Relaxed crystal structures

LiF (Fm-3m), relaxed in LDA:
{"group": "Fm-3m", "cell": {"a": 3.909}, "sites": [["Li", "4a", 0, 0, 0], ["F", "4b", 0.5, 0.5, 0.5]]}
